Relaxed surfaces of ScNiEr (Pmc21)

Miller indices refer to the conventional cell with roughly a = 4.6 Å, b = 8.1 Å, c = 6.6 Å. A slab's termination, or an adsorbate's site, needn't be the most stable one. Unless it was free, the lattice is the bulk crystal's, which may come from another functional.

A (010) slab (8 Er, 8 Ni and 8 Sc atoms), relaxed in r2SCAN:
24
Lattice="4.5653 0 0 0 6.5531 0 0 0 30.1904" pbc="T T F"
Sc 0 0.302 7.753
Er 2.283 4.104 8.069
Ni 2.283 1.622 8.534
Ni 0 5.017 9.531
Sc 0 2.472 9.762
Er 2.283 0.005 10.364
Er 2.283 3.319 11.65
Ni 0 1.619 12.31
Sc 0 5.532 12.422
Er 2.283 0.863 13.799
Ni 2.283 4.758 13.754
Sc 0 3.127 14.378
Sc 0 6.404 15.812
Ni 2.283 1.482 16.436
Er 2.283 4.139 16.391
Sc 0 2.255 17.769
Ni 0 4.896 17.881
Er 2.283 0.042 18.541
Er 2.283 3.281 19.827
Sc 0 5.748 20.428
Ni 0 1.74 20.659
Ni 2.283 4.898 21.656
Er 2.283 0.827 22.121
Sc 0 3.579 22.438

A (010) slab (8 Er, 8 Ni and 8 Sc atoms), relaxed in r2SCAN:
24
Lattice="4.5653 0 0 0 6.5531 0 0 0 30.4191" pbc="T T F"
Er 2.283 3.056 7.64
Sc 0 5.703 8.42
Ni 0 1.681 8.566
Ni 2.283 4.731 9.605
Er 2.283 0.867 9.925
Sc 0 3.263 10.37
Sc 0 6.533 11.903
Er 2.283 4.294 12.371
Ni 2.283 1.586 12.493
Sc 0 2.428 13.773
Ni 0 4.991 13.976
Er 2.283 0.164 14.608
Er 2.283 3.44 15.811
Ni 0 1.714 16.443
Sc 0 5.704 16.646
Ni 2.283 4.863 17.926
Er 2.283 1.017 18.048
Sc 0 3.257 18.516
Sc 0 6.54 20.049
Er 2.283 4.143 20.494
Ni 2.283 1.454 20.814
Ni 0 4.957 21.853
Sc 0 2.426 21.999
Er 2.283 6.333 22.779

A (100) slab (12 Er, 12 Ni and 12 Sc atoms), relaxed in r2SCAN with the first 12 atoms held:
36
Lattice="6.5531 0 0 0 8.1764 0 0 0 26.6933" pbc="T T F"
Ni 1.537 1.35 12.205
Er 4.232 1.291 12.205
Er 0.109 3.481 12.205
Er 3.385 4.695 12.205
Ni 4.813 6.827 12.205
Er 0.955 6.885 12.205
Sc 6.476 0.721 14.488
Sc 2.354 2.647 14.488
Ni 4.945 2.842 14.488
Ni 1.668 5.334 14.488
Sc 5.63 5.529 14.488
Sc 3.2 7.455 14.488
Er 4.106 1.211 7.396
Er 0.83 6.966 7.396
Er 0.199 3.48 7.788
Er 3.475 4.697 7.788
Ni 1.59 1.165 8.124
Ni 4.866 7.011 8.124
Ni 4.878 2.9 9.628
Ni 1.602 5.276 9.628
Sc 6.312 0.654 9.807
Sc 3.035 7.522 9.807
Sc 2.376 2.617 9.958
Sc 5.653 5.559 9.958
Er 4.183 1.344 16.733
Er 0.906 6.833 16.733
Er 0.222 3.469 16.825
Er 3.498 4.707 16.825
Ni 1.637 1.229 17.274
Ni 4.913 6.948 17.274
Ni 4.934 2.909 18.697
Ni 1.657 5.267 18.697
Sc 6.317 0.638 18.91
Sc 3.041 7.539 18.91
Sc 2.451 2.843 19.211
Sc 5.727 5.334 19.211

A (011) slab (8 Er, 8 Ni and 8 Sc atoms), relaxed in r2SCAN with the first 9 atoms held:
24
Lattice="4.5653 0 0 0 10.4784 0 0 0 24.979" pbc="T T F"
Sc 0 1.488 10.854
Ni 2.283 10.444 11.028
Sc 0 5.787 11.608
Er 2.283 8.019 12.226
Ni 0 3.261 12.753
Er 2.283 1.605 13.167
Sc 0 9.868 13.621
Er 2.283 4.834 13.694
Ni 0 7.255 13.752
Er 2.283 1.546 8.343
Er 2.283 8.749 8.309
Sc 0 5.823 8.628
Ni 0 10.463 8.629
Ni 0 3.193 9.069
Ni 2.283 6.613 9.971
Er 2.283 3.942 10.418
Sc 0 8.866 10.45
Sc 0 2.554 15.174
Er 2.283 7.84 15.442
Ni 2.283 0.031 15.452
Ni 2.283 4.014 15.961
Sc 0 5.433 16.134
Sc 0 10.001 16.652
Er 2.283 1.944 17.344

A (001) slab (8 Er, 8 Ni and 8 Sc atoms), relaxed in r2SCAN with the first 9 atoms held:
24
Lattice="4.5653 0 0 0 8.1764 0 0 0 27.5399" pbc="T T F"
Er 2.283 1.291 11.948
Ni 2.283 6.827 12.53
Ni 0 2.842 12.661
Sc 0 5.529 13.347
Sc 0 0.721 14.193
Er 2.283 3.481 14.379
Er 2.283 6.885 15.225
Ni 2.283 1.35 15.807
Ni 0 5.334 15.938
Sc 0 0.998 7.871
Er 2.283 3.783 7.937
Er 2.283 7.01 8.741
Ni 2.283 1.521 9.13
Ni 0 5.305 9.238
Sc 0 2.794 10.18
Sc 0 7.434 10.913
Er 2.283 4.769 11.108
Sc 0 2.739 16.505
Sc 0 7.736 17.229
Er 2.283 4.744 17.716
Ni 2.283 7.133 18.567
Er 2.283 1.531 18.753
Ni 0 3.493 18.789
Sc 0 6.107 19.684

A (102) slab (16 Er, 16 Ni and 16 Sc atoms), relaxed in r2SCAN with the first 24 atoms held:
48
Lattice="8.1764 0 0 0 11.2388 0 0 0 24.5102" pbc="T T F"
Ni 2.842 4.647 10.302
Ni 5.334 10.266 10.302
Er 3.481 1.791 10.366
Er 4.695 7.41 10.366
Sc 5.529 4.247 10.859
Sc 2.647 9.866 10.859
Er 6.885 1.297 11.054
Er 1.291 6.917 11.054
Ni 1.35 0.958 11.526
Sc 0.721 3.754 11.546
Ni 6.827 6.578 11.526
Sc 7.455 9.373 11.546
Ni 5.334 2.736 12.964
Er 3.481 5.5 13.028
Ni 2.842 8.356 12.964
Er 4.695 11.119 13.028
Sc 2.647 2.337 13.521
Sc 5.529 7.956 13.521
Er 6.885 5.006 13.716
Er 1.291 10.626 13.716
Sc 7.455 1.843 14.208
Ni 1.35 4.667 14.188
Sc 0.721 7.463 14.208
Ni 6.827 10.287 14.188
Er 4.678 3.793 7.712
Er 3.499 9.413 7.712
Ni 3.07 0.996 7.951
Ni 5.106 6.616 7.951
Sc 5.648 0.601 8.267
Er 1.203 3.094 8.275
Sc 2.528 6.22 8.267
Er 6.974 8.714 8.275
Ni 6.757 2.941 8.987
Sc 7.368 5.6 9.011
Ni 1.42 8.56 8.987
Sc 0.809 11.22 9.011
Ni 2.79 0.772 15.576
Er 4.777 3.602 15.634
Ni 5.387 6.391 15.576
Er 3.399 9.222 15.634
Sc 5.441 0.529 16.179
Sc 2.735 6.148 16.179
Er 1.466 3.063 16.387
Er 6.71 8.683 16.387
Ni 7.097 2.755 16.479
Ni 1.079 8.374 16.479
Sc 7.534 5.529 16.728
Sc 0.643 11.148 16.728

A (120) slab (16 Er, 16 Ni and 16 Sc atoms), relaxed in r2SCAN:
48
Lattice="6.5531 0 0 0 12.2565 0 0 0 26.4277" pbc="T T F"
Er 1.67 0.888 7.561
Sc 6.153 3.931 7.82
Ni 5.819 1.377 8.293
Sc 5.558 10.987 8.264
Er 0.07 7.455 8.361
Ni 1.461 10.545 8.453
Sc 2.436 5.113 8.858
Er 3.27 8.287 9.042
Ni 1.308 2.615 9.423
Ni 4.872 5.466 9.388
Er 4.032 2.498 9.703
Sc 3.081 11.738 10.02
Sc 6.514 0.593 10.645
Ni 4.678 9.748 10.598
Ni 1.57 6.924 10.733
Er 0.724 9.763 10.819
Er 0.112 4.099 11.115
Sc 5.564 7.175 11.291
Er 3.416 4.867 12.037
Sc 2.315 1.796 12.305
Ni 4.888 1.927 12.295
Sc 3.085 8.459 12.476
Ni 1.58 11.461 12.739
Er 4.318 11.437 12.758
Ni 4.856 6.25 13.688
Er 1.042 6.274 13.67
Sc 6.362 9.252 13.952
Ni 1.611 3.527 14.133
Sc 5.591 3.659 14.123
Er 0.14 0.587 14.391
Sc 2.288 10.536 15.137
Er 3.389 1.355 15.313
Er 4.001 7.948 15.609
Ni 4.847 10.787 15.695
Sc 3.237 4.862 15.783
Ni 1.402 7.963 15.829
Sc 6.358 5.973 16.408
Er 0.756 2.957 16.724
Ni 4.584 2.839 17.004
Ni 1.595 12.245 17.04
Er 6.547 9.424 17.386
Sc 5.712 0.342 17.57
Ni 4.737 7.166 17.975
Ni 2.542 4.077 18.134
Er 3.347 10.256 18.067
Sc 2.281 6.724 18.163
Sc 2.876 1.523 18.607
Er 4.946 4.566 18.867
